Relaxed structures from a DFT study of the gas-phase ligand exchange ScBr3 + Al(CH3)2Cl → ScBr2Cl + Al(CH3)2Br

They can include metastable forms and fragments. Learned potentials proposed many of the starting structures.

An intermediate (1 Al, 3 Br, 2 C, 1 Cl, 6 H and 1 Sc atoms, singlet), relaxed in ωB97X-D3(BJ):
14
pbc="F F F"
Sc -2.58 0.138 0.901
Br -3.814 1.651 2.316
Br -3.787 -1.698 -0.092
Br -0.424 -0.698 1.997
Al 0.597 0.066 -0.136
C 1.972 1.342 0.344
H 1.587 2.106 1.038
H 2.362 1.864 -0.546
H 2.825 0.844 0.835
C 0.628 -1.486 -1.291
H -0.359 -1.975 -1.327
H 1.357 -2.236 -0.941
H 0.903 -1.214 -2.324
Cl -1.267 1.297 -0.775

The reactants' complex (1 Al, 3 Br, 2 C, 1 Cl, 6 H and 1 Sc atoms, singlet), relaxed in ωB97X-D3(BJ):
14
pbc="F F F"
Sc -0.333 -0.148 -2.088
Br -1.977 0.659 -3.664
Br 0.777 -2.231 -2.614
Br 1.352 1.604 -1.361
Al 0.227 0.855 0.704
C -1.269 -0.355 -0.043
H -2.123 0.064 -0.617
H -1.677 -0.442 0.977
H -1.101 -1.413 -0.338
C 1.521 -0.135 1.742
H 2.362 0.506 2.053
H 1.94 -0.973 1.158
H 1.072 -0.556 2.657
Cl -0.773 2.565 1.434
